Relaxed structures: R-3c InF3(01-12) on Pbca HfO2(011)

2 cells of InF3(01-12) on 1 of HfO2(011), with [2-1-10] along [100]; the film is strained by −0.9% and −2.1% in the plane and +0.3% along its normal. The learned potential PET-MAD placed the film on the substrate, for up to three pairs of terminations. DFT then relaxed up to 6 Å on each side of the interface, with the rest of the substrate held and the rest of the film rigid, and the same atoms of each slab alone.

The interface (60 F, 32 Hf, 20 In and 64 O atoms), relaxed in r2SCAN+rVV10:
176
Lattice="5.037 0 0 0 11.2489 0 0 0 50.4" pbc="T T F"
O 0.531 0.666 6.541
O 2.388 6.559 6.681
Hf 1.381 4.963 7.244
O 2.559 3.293 7.328
Hf 4.285 10.659 7.333
O 0.095 3.296 7.446
O 0.124 8.842 7.479
O 2.68 9.297 7.62
O 4.642 5.66 7.888
Hf 3.68 7.471 7.929
Hf 1.297 1.777 8.029
O 3.07 0.688 8.253
Hf 3.849 3.843 8.921
O 0.369 11.083 9.021
O 2.065 5.073 9.079
Hf 1.353 9.248 9.225
O 2.563 7.576 9.705
O 0.026 7.657 9.69
O 0.064 2.301 9.784
O 2.558 2.433 9.961
O 3.097 10.027 10.215
Hf 3.752 0.721 10.273
O 4.475 5.002 10.552
Hf 1.214 6.138 10.62
Hf 3.833 8.391 11.306
O 0.644 9.457 11.298
Hf 1.23 2.569 11.622
O 1.879 4.489 11.735
O 2.506 0.842 11.937
O 5.025 0.785 12.045
O 2.506 6.882 12.154
O 5.025 6.825 12.263
O 4.375 3.171 12.481
Hf 3.749 5.109 12.56
O 3.181 9.522 12.861
Hf 1.288 10.563 12.884
Hf 3.749 1.519 13.625
O 1.856 2.561 13.648
Hf 1.288 6.974 13.949
O 0.662 8.912 14.028
O 0.012 5.258 14.247
O 2.531 5.201 14.355
O 0.012 0.049 14.464
O 2.531 11.241 14.573
O 3.181 7.588 14.791
Hf 3.807 9.525 14.87
O 4.375 2.689 15.171
Hf 1.23 3.731 15.194
Hf 3.807 5.936 15.935
O 0.662 6.977 15.958
Hf 1.23 0.142 16.259
O 1.856 2.079 16.338
O 2.506 9.674 16.557
O 5.025 9.617 16.665
O 2.506 4.465 16.774
O 5.025 4.408 16.883
O 4.375 0.755 17.101
Hf 3.749 2.692 17.18
O 3.181 7.105 17.481
Hf 1.288 8.147 17.505
Hf 3.749 10.352 18.245
O 1.856 0.144 18.268
Hf 1.288 4.558 18.569
O 0.662 6.495 18.648
O 0.012 2.841 18.867
O 2.531 2.785 18.975
O 0.012 8.881 19.084
O 2.546 8.819 19.184
O 3.163 5.171 19.421
Hf 3.813 7.092 19.485
O 4.391 0.22 19.836
Hf 1.216 1.287 19.829
Hf 3.824 3.525 20.542
O 0.602 4.619 20.568
Hf 1.264 8.959 20.847
O 1.928 10.89 20.906
O 2.502 7.251 21.147
O 5.002 7.316 21.271
O 0 2.006 21.48
O 2.483 2.088 21.452
Hf 3.704 0.39 21.902
O 3.066 4.548 22.135
O 4.62 9.774 22.115
Hf 1.256 5.771 22.173
Hf 3.718 7.868 22.935
O 1.909 8.971 22.856
Hf 1.368 2.168 23.239
O 0.544 4.024 23.253
O 2.349 0.36 23.473
O 4.931 0.775 23.623
O 4.999 6.425 23.599
O 2.517 6.417 23.702
Hf 0.77 10.223 23.904
Hf 3.804 4.823 24.007
O 2.938 2.993 24.606
O 4.318 8.921 24.597
F 1.95 9.964 25.571
F 0.168 4.407 25.847
F 3.05 5.34 25.901
F 0.571 1.826 26.157
F 4.679 10.668 26.336
F 0.246 7.23 26.389
In 3.741 2.951 26.582
In 3.836 8.744 26.669
In 1.378 5.68 27.07
In 1.375 0.137 27.157
F 3.085 1.199 27.406
F 2.705 7.236 27.515
F 2.102 3.82 27.618
F 2.456 9.828 27.922
F 4.54 3.402 28.514
F 4.748 8.992 28.626
F 0.463 0.66 28.88
F 0.485 6.029 28.869
F 3.048 5.453 29.94
F 2.23 2.667 30.051
F 2.223 8.301 30.084
F 3.118 11.145 30.068
In 3.952 3.687 30.555
In 3.95 9.315 30.561
In 1.422 0.882 30.696
In 1.418 6.508 30.665
F 0.576 4.722 31.246
F 0.576 10.346 31.246
F 4.767 1.909 31.252
F 4.767 7.534 31.252
F 2.222 1.184 32.52
F 3.129 3.997 32.52
F 2.222 6.808 32.52
F 3.129 9.622 32.52
F 4.771 0.451 33.786
F 0.571 3.262 33.791
F 4.771 6.076 33.786
F 0.571 8.886 33.791
In 1.413 1.486 34.418
In 3.931 4.302 34.42
In 1.413 7.111 34.418
In 3.931 9.926 34.42
F 3.094 2.522 35.041
F 2.248 5.333 35.047
F 3.094 8.146 35.041
F 2.248 10.958 35.047
F 0.611 1.797 36.315
F 4.74 4.608 36.315
F 0.611 7.421 36.315
F 4.74 10.232 36.315
F 3.09 1.061 37.587
F 2.252 3.875 37.582
F 3.09 6.686 37.587
F 2.252 9.5 37.582
In 1.413 2.101 38.215
In 3.931 4.911 38.213
In 1.413 7.726 38.215
In 3.931 10.535 38.213
F 0.565 0.318 38.836
F 4.754 3.123 38.838
F 0.565 5.942 38.836
F 4.754 8.747 38.838
F 3.042 5.186 40.053
F 3.042 10.811 40.053
F 2.112 2.383 40.184
F 2.112 8.007 40.184
F 4.793 1.573 41.405
F 4.793 7.198 41.405
F 0.609 4.522 41.456
F 0.609 10.147 41.456
In 3.888 5.457 41.902
In 3.888 11.081 41.902
In 1.403 2.672 42.153
In 1.403 8.296 42.153
F 3.147 3.725 42.634
F 3.147 9.35 42.634
F 2.37 0.884 42.741
F 2.37 6.508 42.741
F 0.505 2.896 43.87
F 0.505 8.52 43.87

The strained slab of R-3c InF3(01-12) alone (60 F and 20 In atoms), relaxed in r2SCAN+rVV10:
80
Lattice="5.037 0 0 0 11.2489 0 0 0 32" pbc="T T F"
F 2.705 7.226 6.839
F 2.35 10.064 6.826
F 0.551 1.885 7.324
F 0.104 4.79 7.389
F 0.242 7.707 7.633
F 4.708 10.465 7.636
In 3.567 8.77 8.125
In 1.426 0.104 8.153
In 4.226 3.13 8.2
F 2.559 4.325 8.199
In 1.503 6.17 8.169
F 3.019 1.489 8.28
F 2.914 7.143 9.32
F 2.25 9.883 9.334
F 0.675 0.806 9.971
F 0.609 6.03 10.042
F 4.657 9.05 10.004
F 4.813 3.409 10.097
F 2.297 2.66 11.269
F 3.073 5.44 11.329
F 3.18 11.213 11.416
F 2.15 8.38 11.514
In 1.416 0.885 11.941
In 1.412 6.524 11.93
In 3.931 9.333 11.914
In 3.936 3.701 11.986
F 4.771 1.923 12.568
F 0.58 4.736 12.562
F 4.771 7.548 12.568
F 0.58 10.36 12.562
F 2.226 1.198 13.836
F 3.133 4.011 13.836
F 2.226 6.822 13.836
F 3.133 9.636 13.836
F 4.775 0.465 15.102
F 0.575 3.276 15.107
F 4.775 6.09 15.102
F 0.575 8.9 15.107
In 1.417 1.501 15.734
In 3.936 4.316 15.736
In 1.417 7.125 15.734
In 3.936 9.94 15.736
F 3.099 2.536 16.357
F 2.253 5.347 16.363
F 3.099 8.16 16.357
F 2.253 10.972 16.363
F 0.615 1.811 17.631
F 4.745 4.622 17.631
F 0.615 7.436 17.631
F 4.745 10.247 17.631
F 3.094 1.075 18.903
F 2.257 3.889 18.898
F 3.094 6.7 18.903
F 2.257 9.514 18.898
In 1.417 2.115 19.531
In 3.935 4.925 19.529
In 1.417 7.74 19.531
In 3.935 10.549 19.529
F 0.569 0.332 20.151
F 4.759 3.137 20.154
F 0.569 5.957 20.151
F 4.759 8.761 20.154
F 3.047 5.2 21.369
F 3.047 10.825 21.369
F 2.116 2.397 21.5
F 2.116 8.022 21.5
F 4.797 1.588 22.721
F 4.797 7.212 22.721
F 0.613 4.536 22.772
F 0.613 10.161 22.772
In 3.892 5.471 23.218
In 3.892 11.095 23.218
In 1.407 2.686 23.469
In 1.407 8.31 23.469
F 3.152 3.739 23.95
F 3.152 9.364 23.95
F 2.374 0.898 24.057
F 2.374 6.522 24.057
F 0.509 2.91 25.186
F 0.509 8.535 25.186
